Relaxed structures from a DFT study of these cases:
- RuO4 adsorbed on a full inhibitor layer of 3-hexyne (bound by hexyne → C6H9* + ½ H2; 3.2 per nm²) on bare Ru(0001)
- the reaction RuO4 → RuO3* + O* at a full inhibitor layer of 3-hexyne (bound by hexyne → C6H9* + ½ H2; 3.2 per nm²) on bare Ru(0001)
- RuO4 adsorbed on a full inhibitor layer of 3-hexyne (bound by hexyne → C6H9* + ½ H2; 3.2 per nm²), less one molecule per cell, on bare Ru(0001)
- the reaction RuO4 → RuO3* + O* at a full inhibitor layer of 3-hexyne (bound by hexyne → C6H9* + ½ H2; 3.2 per nm²), less one molecule per cell, on bare Ru(0001)

They can include metastable forms and reference structures, such as a clean host or a free molecule. Learned potentials proposed many of the starting structures, and made any amorphous part.

A slab (C30H45O4Ru101), relaxed in r2SCAN+rVV10 with the first 50 atoms held:
180
Lattice="13.485 0 0 -6.7425 11.6784 0 0 0 27.5" pbc="T T F"
Ru 0 1.557 6
Ru 2.697 1.557 6
Ru 5.394 1.557 6
Ru 8.091 1.557 6
Ru 10.788 1.557 6
Ru -1.349 3.893 6
Ru 1.348 3.893 6
Ru 4.045 3.893 6
Ru 6.742 3.893 6
Ru 9.439 3.893 6
Ru -2.697 6.229 6
Ru 0 6.229 6
Ru 2.697 6.229 6
Ru 5.394 6.229 6
Ru 8.091 6.229 6
Ru -4.046 8.564 6
Ru -1.349 8.564 6
Ru 1.348 8.564 6
Ru 4.045 8.564 6
Ru 6.742 8.564 6
Ru -5.394 10.9 6
Ru -2.697 10.9 6
Ru 0 10.9 6
Ru 2.697 10.9 6
Ru 5.394 10.9 6
Ru 1.348 0.779 8.126
Ru 4.045 0.779 8.126
Ru 6.742 0.779 8.126
Ru 9.439 0.779 8.126
Ru 12.136 0.779 8.126
Ru 0 3.114 8.126
Ru 2.697 3.114 8.126
Ru 5.394 3.114 8.126
Ru 8.091 3.114 8.126
Ru 10.788 3.114 8.126
Ru -1.349 5.45 8.126
Ru 1.348 5.45 8.126
Ru 4.045 5.45 8.126
Ru 6.742 5.45 8.126
Ru 9.439 5.45 8.126
Ru -2.697 7.786 8.126
Ru 0 7.786 8.126
Ru 2.697 7.786 8.126
Ru 5.394 7.786 8.126
Ru 8.091 7.786 8.126
Ru -4.046 10.121 8.126
Ru -1.349 10.121 8.126
Ru 1.348 10.121 8.126
Ru 4.045 10.121 8.126
Ru 6.742 10.121 8.126
Ru -0.009 1.553 10.239
Ru 10.792 1.557 10.233
Ru -1.355 3.888 10.238
Ru 1.338 3.901 10.203
Ru 4.042 3.877 10.217
Ru 9.435 3.906 10.235
Ru -0.001 6.24 10.247
Ru 2.702 6.21 10.228
Ru -4.047 8.56 10.211
Ru -1.339 8.574 10.231
Ru 1.352 8.572 10.236
Ru 4.037 8.561 10.235
Ru -2.698 10.898 10.249
Ru 0.01 10.913 10.245
Ru 2.699 10.916 10.249
Ru 2.699 1.569 10.256
Ru 5.409 1.577 10.263
Ru 8.095 1.561 10.254
Ru 6.737 3.877 10.253
Ru -2.695 6.243 10.264
Ru 5.39 6.211 10.267
Ru 8.098 6.231 10.263
Ru 6.738 8.572 10.255
Ru -5.386 10.883 10.251
Ru 5.393 10.893 10.25
Ru 1.361 0.76 12.274
Ru 4.007 0.754 12.29
Ru 2.698 3.067 12.318
Ru 8.086 3.141 12.35
Ru 10.745 3.191 12.347
Ru 1.322 5.443 12.265
Ru -1.314 5.467 12.289
Ru 6.747 5.481 12.304
Ru 2.648 7.728 12.335
Ru -2.635 7.764 12.336
Ru -0.008 7.78 12.341
Ru 5.43 7.774 12.288
Ru -4.034 10.138 12.348
Ru -1.343 10.127 12.271
Ru 6.728 10.149 12.293
Ru 6.781 0.74 12.395
Ru 12.156 0.728 12.368
Ru 9.473 0.815 12.357
Ru 0.026 3.137 12.375
Ru 4.024 5.509 12.36
Ru 9.479 5.511 12.361
Ru 8.001 7.745 12.372
Ru 1.315 10.148 12.35
Ru 4.06 10.098 12.396
Ru 5.414 3.101 12.69
C -1.326 2.332 13.787
C -4.14 8.496 13.782
C 2.655 9.155 13.816
C 10.914 1.679 13.857
C -3.934 7.103 13.923
C 1.326 8.669 13.898
C 4.118 4.144 13.961
C 6.511 2.065 14.095
C 3.626 2.857 14.088
C 7.123 3.309 14.137
C -0.312 2.998 14.536
C 4.056 5.433 14.545
C 3.746 9.713 14.545
C -4.145 9.759 14.472
H 7.193 10.015 14.542
H 5.325 0.397 14.609
C 6.339 0.794 14.642
H -1.224 4.95 14.748
H 5.092 8.011 14.699
H 1.937 5.465 14.874
H 4.988 5.893 14.859
H -1.416 8.173 14.876
H 0.424 2.344 15.001
H 7.423 5.254 14.973
H -0.917 9.858 14.964
H -3.236 10.004 15.021
H 9.513 0.637 15.078
C -5.396 10.269 15.136
H 3.512 10.633 15.069
C 10.321 1.358 15.206
H 9.566 5.394 15.213
H 3.424 1.054 15.257
C 7.094 4.262 15.305
C -3.721 6.466 15.281
C 0.695 8.432 15.267
C 4.704 8.838 15.311
H -5.37 11.354 15.264
C 3.367 2.141 15.383
C -0.675 4.212 15.351
C 2.857 5.789 15.375
C -0.757 8.867 15.402
H -2.65 6.544 15.497
H 2.798 6.864 15.521
H 0.757 7.365 15.495
H 1.009 11.061 15.49
H 2.313 2.337 15.614
H 9.834 2.267 15.567
H 6.055 4.374 15.618
H 5.556 9.414 15.666
H 11.985 0.088 15.782
C 7.16 0.251 15.784
H 0.21 4.7 15.759
H 1.312 8.946 16.016
H -5.549 9.821 16.128
C 11.341 0.851 16.224
H 7.84 1.003 16.175
H -1.326 3.944 16.196
H 7.909 7.164 16.182
H 4.22 8.394 16.19
H 8.955 3.777 16.354
H 2.885 5.313 16.363
C 8.977 7.11 16.415
H 5.245 2.235 16.48
C 7.883 3.838 16.541
H -1.059 8.921 16.45
H 11.987 1.655 16.576
C 4.217 2.586 16.569
H -4.158 8.123 16.609
H -0.255 11.616 16.588
H 4.234 3.673 16.659
H 7.542 2.872 16.913
O -2.656 11.009 16.988
H 10.837 0.421 17.092
H 7.726 4.569 17.335
H 9.1 6.544 17.338
H 3.805 2.19 17.496
O 1.722 0.609 17.729
Ru -3.807 11.202 18.249
O -4.506 9.686 18.594
O 3.714 0.149 19.623

A slab (C30H45O4Ru101), relaxed in r2SCAN+rVV10 with the first 50 atoms held:
180
Lattice="13.485 0 0 -6.7425 11.6784 0 0 0 27.5" pbc="T T F"
Ru 0 1.557 6
Ru 2.697 1.557 6
Ru 5.394 1.557 6
Ru 8.091 1.557 6
Ru 10.788 1.557 6
Ru -1.349 3.893 6
Ru 1.348 3.893 6
Ru 4.045 3.893 6
Ru 6.742 3.893 6
Ru 9.439 3.893 6
Ru -2.697 6.229 6
Ru 0 6.229 6
Ru 2.697 6.229 6
Ru 5.394 6.229 6
Ru 8.091 6.229 6
Ru -4.046 8.564 6
Ru -1.349 8.564 6
Ru 1.348 8.564 6
Ru 4.045 8.564 6
Ru 6.742 8.564 6
Ru -5.394 10.9 6
Ru -2.697 10.9 6
Ru 0 10.9 6
Ru 2.697 10.9 6
Ru 5.394 10.9 6
Ru 1.348 0.779 8.126
Ru 4.045 0.779 8.126
Ru 6.742 0.779 8.126
Ru 9.439 0.779 8.126
Ru 12.136 0.779 8.126
Ru 0 3.114 8.126
Ru 2.697 3.114 8.126
Ru 5.394 3.114 8.126
Ru 8.091 3.114 8.126
Ru 10.788 3.114 8.126
Ru -1.349 5.45 8.126
Ru 1.348 5.45 8.126
Ru 4.045 5.45 8.126
Ru 6.742 5.45 8.126
Ru 9.439 5.45 8.126
Ru -2.697 7.786 8.126
Ru 0 7.786 8.126
Ru 2.697 7.786 8.126
Ru 5.394 7.786 8.126
Ru 8.091 7.786 8.126
Ru -4.046 10.121 8.126
Ru -1.349 10.121 8.126
Ru 1.348 10.121 8.126
Ru 4.045 10.121 8.126
Ru 6.742 10.121 8.126
Ru -0.008 1.551 10.238
Ru 8.095 1.56 10.247
Ru 10.79 1.558 10.233
Ru -1.352 3.89 10.235
Ru 1.341 3.902 10.2
Ru 4.044 3.878 10.225
Ru 9.437 3.909 10.23
Ru 0 6.24 10.249
Ru 2.701 6.21 10.238
Ru -4.045 8.559 10.213
Ru -1.34 8.57 10.239
Ru 1.356 8.567 10.239
Ru 4.039 8.561 10.235
Ru 6.739 8.574 10.25
Ru -2.702 10.896 10.249
Ru 0.01 10.904 10.232
Ru 2.697 10.917 10.248
Ru 5.396 10.896 10.247
Ru 2.702 1.569 10.253
Ru 5.407 1.572 10.252
Ru 6.73 3.878 10.256
Ru -2.694 6.241 10.264
Ru 5.386 6.209 10.27
Ru 8.098 6.235 10.268
Ru -5.388 10.882 10.253
Ru 1.365 0.758 12.275
Ru 4.009 0.751 12.28
Ru 2.691 3.081 12.321
Ru 8.071 3.128 12.334
Ru 10.745 3.188 12.335
Ru 1.329 5.441 12.268
Ru -1.311 5.469 12.289
Ru 6.751 5.482 12.299
Ru 2.669 7.725 12.345
Ru -2.622 7.758 12.349
Ru 5.439 7.778 12.287
Ru -1.34 10.127 12.267
Ru 1.315 10.138 12.349
Ru 6.727 10.152 12.292
Ru 6.78 0.728 12.373
Ru 12.148 0.736 12.38
Ru 9.476 0.825 12.355
Ru 0.029 3.143 12.359
Ru 4.044 5.509 12.384
Ru 9.47 5.515 12.367
Ru 0.001 7.78 12.35
Ru 8.008 7.754 12.376
Ru -4.032 10.139 12.358
Ru 4.062 10.109 12.388
Ru 5.414 3.107 12.708
C -1.317 2.329 13.789
C -4.092 8.51 13.781
C 2.668 9.196 13.811
C 10.899 1.724 13.879
C -3.976 7.103 13.919
C 1.366 8.64 13.904
C 4.243 4.194 14.038
C 6.455 1.948 14.076
C 3.559 2.99 14.114
C 7.126 3.156 14.139
C -0.302 3.026 14.506
C -4.056 9.758 14.498
C 3.732 9.806 14.539
H 5.304 0.234 14.595
C 6.297 0.682 14.63
C 4.312 5.483 14.593
H 7.302 9.95 14.726
H -1.418 4.857 14.768
H 5.299 5.904 14.771
H -1.279 7.951 14.844
H 5.097 8.137 14.802
H 2.778 1.235 15.011
H 0.463 2.397 14.957
H -3.117 9.986 15.001
H 3.461 10.742 15.015
H 7.257 5.042 15.11
H 9.464 0.803 15.163
C 10.308 1.484 15.248
H 9.615 5.389 15.197
H -0.939 9.641 15.214
C -5.265 10.272 15.234
C 3.356 2.115 15.313
C -0.654 4.264 15.291
H 2.296 5.456 15.304
C 9.603 6.477 15.295
C 0.799 8.343 15.288
H -5.272 11.364 15.281
C 7.322 3.983 15.372
H 0.216 4.906 15.443
C 4.716 9.008 15.352
H 1.088 11.044 15.43
C 3.241 5.951 15.534
H 3.093 7.024 15.454
H 0.984 7.287 15.499
C -0.682 8.612 15.479
H 4.319 1.724 15.645
H 9.881 2.435 15.586
H 5.57 9.622 15.63
H 8.366 3.842 15.676
H -2.91 6.756 15.719
H 7.529 6.976 15.733
C 7.165 0.171 15.75
H 11.913 0.154 15.85
H 1.377 8.912 16.027
H 7.776 0.972 16.165
C 8.497 6.937 16.242
C 11.315 0.964 16.272
H 1.777 3.304 16.264
H 5.369 3.848 16.304
H -1.06 4.014 16.281
H 4.262 8.644 16.282
H -5.3 9.901 16.266
C 2.696 2.779 16.523
H -0.963 8.446 16.521
H 12.005 1.749 16.583
C 6.412 3.666 16.553
H 3.504 5.727 16.574
H 8.718 7.929 16.628
H -0.203 11.456 16.554
H 6.504 2.626 16.867
O -2.645 11.382 16.859
H 3.365 3.496 16.998
H 8.417 6.264 17.097
H 10.803 0.591 17.161
H 2.463 2.009 17.261
H 6.671 4.297 17.405
O -3.163 8.903 17.988
Ru -2.485 10.442 18.285
O -0.824 10.285 18.633
O -3.3 11.207 19.564

A slab (C30H45Ru100), relaxed in r2SCAN+rVV10 with the first 50 atoms held:
175
Lattice="13.485 0 0 -6.7425 11.6784 0 0 0 25" pbc="T T F"
Ru 0 1.557 6
Ru 2.697 1.557 6
Ru 5.394 1.557 6
Ru 8.091 1.557 6
Ru 10.788 1.557 6
Ru -1.349 3.893 6
Ru 1.348 3.893 6
Ru 4.045 3.893 6
Ru 6.742 3.893 6
Ru 9.439 3.893 6
Ru -2.697 6.229 6
Ru 0 6.229 6
Ru 2.697 6.229 6
Ru 5.394 6.229 6
Ru 8.091 6.229 6
Ru -4.046 8.564 6
Ru -1.349 8.564 6
Ru 1.348 8.564 6
Ru 4.045 8.564 6
Ru 6.742 8.564 6
Ru -5.394 10.9 6
Ru -2.697 10.9 6
Ru 0 10.9 6
Ru 2.697 10.9 6
Ru 5.394 10.9 6
Ru 1.348 0.779 8.126
Ru 4.045 0.779 8.126
Ru 6.742 0.779 8.126
Ru 9.439 0.779 8.126
Ru 12.136 0.779 8.126
Ru 0 3.114 8.126
Ru 2.697 3.114 8.126
Ru 5.394 3.114 8.126
Ru 8.091 3.114 8.126
Ru 10.788 3.114 8.126
Ru -1.349 5.45 8.126
Ru 1.348 5.45 8.126
Ru 4.045 5.45 8.126
Ru 6.742 5.45 8.126
Ru 9.439 5.45 8.126
Ru -2.697 7.786 8.126
Ru 0 7.786 8.126
Ru 2.697 7.786 8.126
Ru 5.394 7.786 8.126
Ru 8.091 7.786 8.126
Ru -4.046 10.121 8.126
Ru -1.349 10.121 8.126
Ru 1.348 10.121 8.126
Ru 4.045 10.121 8.126
Ru 6.742 10.121 8.126
Ru -0.009 1.55 10.238
Ru 8.094 1.559 10.249
Ru 10.791 1.559 10.232
Ru -1.353 3.889 10.235
Ru 1.341 3.902 10.202
Ru 4.044 3.877 10.226
Ru 9.437 3.908 10.229
Ru 0.001 6.239 10.247
Ru 2.7 6.21 10.237
Ru -4.045 8.558 10.213
Ru -1.34 8.571 10.235
Ru 1.358 8.568 10.237
Ru 4.039 8.56 10.235
Ru -2.701 10.896 10.248
Ru 0.011 10.906 10.234
Ru 2.697 10.918 10.248
Ru 5.395 10.895 10.244
Ru 2.702 1.569 10.252
Ru 5.408 1.573 10.253
Ru 6.729 3.877 10.254
Ru -2.694 6.242 10.262
Ru 5.385 6.209 10.269
Ru 8.097 6.237 10.268
Ru 6.741 8.572 10.252
Ru -5.388 10.881 10.252
Ru 1.365 0.755 12.273
Ru 4.007 0.751 12.279
Ru 2.691 3.074 12.325
Ru 8.074 3.133 12.333
Ru 10.741 3.194 12.339
Ru 1.326 5.443 12.267
Ru -1.31 5.469 12.287
Ru 6.749 5.483 12.298
Ru 2.664 7.723 12.347
Ru -2.618 7.758 12.348
Ru 0 7.78 12.347
Ru 5.438 7.776 12.287
Ru -1.342 10.127 12.264
Ru 1.314 10.139 12.348
Ru 6.725 10.151 12.289
Ru 6.781 0.728 12.388
Ru 12.149 0.729 12.384
Ru 9.477 0.825 12.354
Ru 0.03 3.14 12.363
Ru 4.04 5.508 12.385
Ru 9.472 5.511 12.361
Ru 8.004 7.751 12.385
Ru -4.032 10.141 12.365
Ru 4.062 10.109 12.391
Ru 5.41 3.11 12.715
C -1.321 2.32 13.783
C -4.09 8.505 13.783
C 2.664 9.196 13.808
C 10.891 1.723 13.874
C -3.956 7.098 13.916
C 1.359 8.645 13.902
C 4.22 4.189 14.035
C 6.476 1.981 14.075
C 3.576 2.963 14.114
C 7.127 3.2 14.137
C -0.297 3.005 14.505
C -4.063 9.759 14.5
C 3.726 9.81 14.54
H 5.312 0.278 14.574
C 6.309 0.713 14.633
C 4.286 5.484 14.584
H 7.295 9.908 14.728
H -1.406 4.833 14.787
H 5.275 5.896 14.778
H 5.087 8.141 14.817
H -1.313 8.047 14.901
H 2.782 1.231 15.039
H 0.46 2.364 14.951
H -3.121 9.981 15.003
H 3.451 10.747 15.013
H 7.267 5.095 15.106
H -0.887 9.735 15.129
H 9.453 0.813 15.163
C 10.3 1.492 15.246
H 9.61 5.375 15.185
C -5.282 10.256 15.235
C 3.365 2.109 15.335
C -0.639 4.239 15.302
H 2.26 5.483 15.269
C 9.688 6.459 15.281
C 0.789 8.369 15.289
H -5.323 11.349 15.257
C 7.323 4.034 15.368
H 0.232 4.882 15.443
H 3.071 7.041 15.415
C 4.703 9.012 15.363
C 3.208 5.968 15.51
H 0.918 7.305 15.503
C -0.678 8.721 15.48
H 1.049 11.059 15.512
H 9.878 2.447 15.58
H -2.769 6.65 15.613
H 5.556 9.626 15.644
H 4.328 1.728 15.686
H 8.365 3.883 15.677
C 7.14 0.212 15.79
H 11.899 0.159 15.847
H 7.703 7.087 15.912
H 1.4 8.91 16.022
H 7.763 1.009 16.195
H 1.786 3.348 16.199
C 11.305 0.971 16.271
H 5.368 3.902 16.294
H -1.034 3.985 16.297
C 8.71 6.987 16.328
H 4.242 8.648 16.291
H -5.325 9.899 16.272
C 2.686 2.819 16.507
H -0.954 8.654 16.536
H 11.998 1.754 16.579
C 6.411 3.729 16.551
H 3.451 5.753 16.558
H -0.256 11.537 16.593
H -4.47 7.971 16.681
H 6.51 2.693 16.877
H 3.353 3.544 16.971
H 10.793 0.598 17.161
H 8.661 6.317 17.189
H 2.407 2.087 17.269
H 6.663 4.373 17.396

A slab (C30H45O4Ru101), relaxed in r2SCAN+rVV10 with the first 50 atoms held:
180
Lattice="13.485 0 0 -6.7425 11.6784 0 0 0 27.5" pbc="T T F"
Ru 0 1.557 6
Ru 2.697 1.557 6
Ru 5.394 1.557 6
Ru 8.091 1.557 6
Ru 10.788 1.557 6
Ru -1.349 3.893 6
Ru 1.348 3.893 6
Ru 4.045 3.893 6
Ru 6.742 3.893 6
Ru 9.439 3.893 6
Ru -2.697 6.229 6
Ru 0 6.229 6
Ru 2.697 6.229 6
Ru 5.394 6.229 6
Ru 8.091 6.229 6
Ru -4.046 8.564 6
Ru -1.349 8.564 6
Ru 1.348 8.564 6
Ru 4.045 8.564 6
Ru 6.742 8.564 6
Ru -5.394 10.9 6
Ru -2.697 10.9 6
Ru 0 10.9 6
Ru 2.697 10.9 6
Ru 5.394 10.9 6
Ru 1.348 0.779 8.126
Ru 4.045 0.779 8.126
Ru 6.742 0.779 8.126
Ru 9.439 0.779 8.126
Ru 12.136 0.779 8.126
Ru 0 3.114 8.126
Ru 2.697 3.114 8.126
Ru 5.394 3.114 8.126
Ru 8.091 3.114 8.126
Ru 10.788 3.114 8.126
Ru -1.349 5.45 8.126
Ru 1.348 5.45 8.126
Ru 4.045 5.45 8.126
Ru 6.742 5.45 8.126
Ru 9.439 5.45 8.126
Ru -2.697 7.786 8.126
Ru 0 7.786 8.126
Ru 2.697 7.786 8.126
Ru 5.394 7.786 8.126
Ru 8.091 7.786 8.126
Ru -4.046 10.121 8.126
Ru -1.349 10.121 8.126
Ru 1.348 10.121 8.126
Ru 4.045 10.121 8.126
Ru 6.742 10.121 8.126
Ru 2.697 1.574 10.242
Ru 5.41 1.572 10.244
Ru 8.088 1.559 10.249
Ru 10.794 1.554 10.232
Ru 1.33 3.906 10.188
Ru 4.046 3.885 10.22
Ru 6.729 3.877 10.244
Ru 9.453 3.89 10.241
Ru -2.694 6.246 10.235
Ru 2.707 6.213 10.226
Ru -0.012 6.251 10.234
Ru -4.052 8.555 10.227
Ru 1.359 8.573 10.223
Ru 4.04 8.553 10.229
Ru 6.736 8.58 10.22
Ru -5.4 10.886 10.247
Ru 0.006 10.898 10.239
Ru 2.695 10.912 10.244
Ru 5.394 10.904 10.243
Ru -0.015 1.562 10.269
Ru -1.336 3.869 10.255
Ru 5.392 6.216 10.266
Ru 8.102 6.248 10.279
Ru -1.351 8.555 10.254
Ru -2.703 10.888 10.251
Ru 1.357 0.774 12.278
Ru 4.03 0.766 12.262
Ru 9.459 0.807 12.312
Ru 2.73 3.065 12.305
Ru 8.06 3.132 12.309
Ru 1.318 5.409 12.277
Ru 9.418 5.422 12.296
Ru 6.762 5.492 12.29
Ru 2.63 7.714 12.323
Ru 5.45 7.784 12.283
Ru 1.307 10.125 12.334
Ru 4.062 10.097 12.336
Ru 6.727 10.149 12.289
Ru -1.344 10.166 12.271
Ru 6.775 0.724 12.379
Ru 12.208 0.74 12.409
Ru 10.771 3.193 12.398
Ru -1.39 5.51 12.444
Ru 4.046 5.524 12.376
Ru 8.098 7.744 12.369
Ru -0.007 7.774 12.403
Ru -4.053 10.203 12.365
Ru 0.048 3.091 12.484
Ru -2.678 7.852 12.561
Ru 5.418 3.14 12.707
O -1.272 7.022 13.751
C 2.695 9.12 13.792
C 11.128 1.764 13.911
O 0.958 4.354 13.949
O -2.531 4.575 13.925
C 1.351 8.703 13.947
C 4.2 4.241 14.026
C -3.777 8.949 13.995
C 6.49 2.034 14.059
C -1.023 2.143 14.136
C 3.643 2.98 14.105
C 7.147 3.249 14.115
C -4.273 7.659 14.082
H 9.245 0.821 14.413
C 3.789 9.75 14.454
H 5.36 0.325 14.585
C 6.346 0.776 14.634
C 4.278 5.531 14.588
H 5.21 8.112 14.647
C -3.83 10.238 14.57
Ru -0.736 4.552 14.817
H 5.279 5.921 14.763
H -2.895 10.738 14.805
C 10.05 1.422 14.907
H 3.516 10.672 14.937
H 7.246 5.161 15.042
H -0.822 9.851 14.986
H 2.751 1.337 15.086
H 9.543 2.362 15.143
H 9.288 5.792 15.117
H 0.77 2.476 15.177
C 4.863 9.003 15.194
C 3.421 2.159 15.345
C -0.303 2.553 15.339
C 7.357 4.11 15.324
H 2.265 5.604 15.346
C 9.319 6.854 15.348
H 5.728 9.651 15.339
H 7.67 9.908 15.292
H -5.374 11.608 15.257
C 0.824 8.482 15.361
C 3.239 6.046 15.544
H 3.144 7.125 15.461
H -1.327 8.251 15.517
C -4.993 10.603 15.462
H 4.363 1.691 15.649
H 8.415 4.016 15.603
H 0.825 7.407 15.564
H 1.043 11.127 15.575
C -0.576 9.022 15.656
C 7.187 0.332 15.8
H -3.178 7.03 15.789
H 7.238 7.166 15.913
H 1.554 8.929 16.049
H 11.405 0.211 16.133
H 7.855 1.13 16.115
C 10.435 0.698 16.212
H 4.526 8.662 16.182
H 2.046 3.583 16.27
H 5.432 3.952 16.287
O -0.694 5.4 16.291
C 8.234 7.21 16.364
C 2.868 2.926 16.548
C 6.481 3.799 16.53
H -4.712 10.56 16.521
H 2.957 11.62 16.48
H 6.543 0.082 16.647
H 3.522 5.819 16.579
H -0.638 9.386 16.683
C -0.623 2.33 16.8
H 8.374 8.217 16.755
H 6.604 2.769 16.866
H 10.471 1.399 17.04
H 3.633 3.54 17.021
H -0.516 1.279 17.087
H 11.872 2.676 17.08
H 8.262 6.516 17.206
H 2.505 2.216 17.296
H 0.091 2.908 17.385
H 6.735 4.459 17.363

A slab (C24H36O4Ru101), relaxed in r2SCAN+rVV10 with the first 50 atoms held:
165
Lattice="13.485 0 0 -6.7425 11.6784 0 0 0 25" pbc="T T F"
Ru 0 1.557 6
Ru 2.697 1.557 6
Ru 5.394 1.557 6
Ru 8.091 1.557 6
Ru 10.788 1.557 6
Ru -1.349 3.893 6
Ru 1.348 3.893 6
Ru 4.045 3.893 6
Ru 6.742 3.893 6
Ru 9.439 3.893 6
Ru -2.697 6.229 6
Ru 0 6.229 6
Ru 2.697 6.229 6
Ru 5.394 6.229 6
Ru 8.091 6.229 6
Ru -4.046 8.564 6
Ru -1.349 8.564 6
Ru 1.348 8.564 6
Ru 4.045 8.564 6
Ru 6.742 8.564 6
Ru -5.394 10.9 6
Ru -2.697 10.9 6
Ru 0 10.9 6
Ru 2.697 10.9 6
Ru 5.394 10.9 6
Ru 1.348 0.779 8.126
Ru 4.045 0.779 8.126
Ru 6.742 0.779 8.126
Ru 9.439 0.779 8.126
Ru 12.136 0.779 8.126
Ru 0 3.114 8.126
Ru 2.697 3.114 8.126
Ru 5.394 3.114 8.126
Ru 8.091 3.114 8.126
Ru 10.788 3.114 8.126
Ru -1.349 5.45 8.126
Ru 1.348 5.45 8.126
Ru 4.045 5.45 8.126
Ru 6.742 5.45 8.126
Ru 9.439 5.45 8.126
Ru -2.697 7.786 8.126
Ru 0 7.786 8.126
Ru 2.697 7.786 8.126
Ru 5.394 7.786 8.126
Ru 8.091 7.786 8.126
Ru -4.046 10.121 8.126
Ru -1.349 10.121 8.126
Ru 1.348 10.121 8.126
Ru 4.045 10.121 8.126
Ru 6.742 10.121 8.126
Ru 10.791 1.573 10.234
Ru -1.351 3.857 10.239
Ru 1.348 3.89 10.243
Ru 4.048 3.883 10.222
Ru 6.761 3.898 10.233
Ru 9.442 3.905 10.233
Ru -2.741 6.249 10.247
Ru 0.029 6.258 10.227
Ru -4.044 8.558 10.224
Ru 1.354 8.565 10.237
Ru 4.035 8.556 10.236
Ru 6.721 8.578 10.215
Ru -2.702 10.889 10.244
Ru 2.693 10.911 10.243
Ru 5.397 10.894 10.226
Ru -0.014 1.578 10.259
Ru 2.698 1.55 10.251
Ru 5.394 1.558 10.253
Ru 8.097 1.578 10.254
Ru 2.714 6.207 10.251
Ru 5.387 6.22 10.259
Ru 8.101 6.241 10.262
Ru -1.337 8.57 10.268
Ru -5.378 10.893 10.27
Ru -0.005 10.902 10.252
Ru -1.313 5.441 12.17
Ru 1.354 0.773 12.302
Ru 6.789 0.766 12.296
Ru 9.403 0.823 12.299
Ru 12.049 0.753 12.347
Ru 2.716 3.077 12.347
Ru 8.063 3.1 12.295
Ru 1.306 5.418 12.299
Ru 6.767 5.452 12.29
Ru 2.679 7.718 12.344
Ru 5.431 7.77 12.284
Ru 8.015 7.772 12.33
Ru 6.732 10.103 12.271
Ru -1.334 10.211 12.297
Ru 4.082 0.828 12.358
Ru 5.497 3.078 12.353
Ru 4.063 5.45 12.38
Ru -2.565 7.762 12.439
Ru 0.003 7.797 12.438
Ru -4.023 10.127 12.371
Ru 4.091 10.098 12.368
Ru 1.314 10.152 12.365
Ru 10.771 3.157 12.496
Ru 9.442 5.465 12.473
Ru 0.095 3.066 12.556
C 4.101 3.786 13.791
C -3.968 8.495 13.788
C 2.705 9.283 13.782
C 4.15 2.366 13.913
O 10.711 4.664 13.932
O 0.039 4.758 13.853
C 1.452 8.637 13.93
C -0.902 1.778 13.999
O -1.3 7.124 13.967
C 9.079 7.153 13.971
C 11.213 1.854 14.063
H 1.05 0.946 14.248
C 0.442 1.893 14.393
C 4.144 5.016 14.53
C -3.921 9.745 14.504
C 3.818 9.795 14.514
H 4.926 7.94 14.719
H 5.128 5.256 14.929
H -2.932 10.009 14.877
H 9.508 0.954 15.023
H 6.391 1.128 15.025
H 2.043 5.23 15.024
Ru -1.354 5.48 15.007
H 7.056 5.585 15.029
H 7.473 10.024 14.95
H 3.655 10.751 15.004
H 8.47 4.533 15.102
H -0.963 9.36 15.07
H 3.934 0.716 15.285
C 10.338 1.631 15.269
C 4.325 1.738 15.287
C 4.713 8.86 15.285
C 3.025 5.467 15.434
C 8.894 6.646 15.378
C 0.958 8.431 15.352
C -5.037 10.169 15.425
H 9.854 2.593 15.482
H 1.865 3.04 15.529
C 8.012 5.421 15.539
H 0.564 7.417 15.467
H 5.664 9.333 15.53
H 3.072 6.547 15.581
C 5.79 1.729 15.717
C 0.891 2.577 15.658
H 6.203 2.74 15.714
C -0.107 9.446 15.743
H 0.282 10.465 15.67
H -4.942 11.227 15.68
H -3.6 6.451 15.817
H 3.741 2.307 16.017
H 0.184 3.35 15.96
H 8.483 7.475 15.965
H 1.813 8.519 16.032
H 4.244 8.553 16.231
H 11.7 0.262 16.271
H 3.11 4.997 16.423
H -5.026 9.608 16.368
C 11.106 1.151 16.496
H 0.959 1.846 16.472
H 7.806 5.226 16.595
H 5.892 1.308 16.72
O -1.333 5.416 16.679
H 11.789 1.929 16.843
H -0.451 9.269 16.765
H 10.424 0.91 17.313
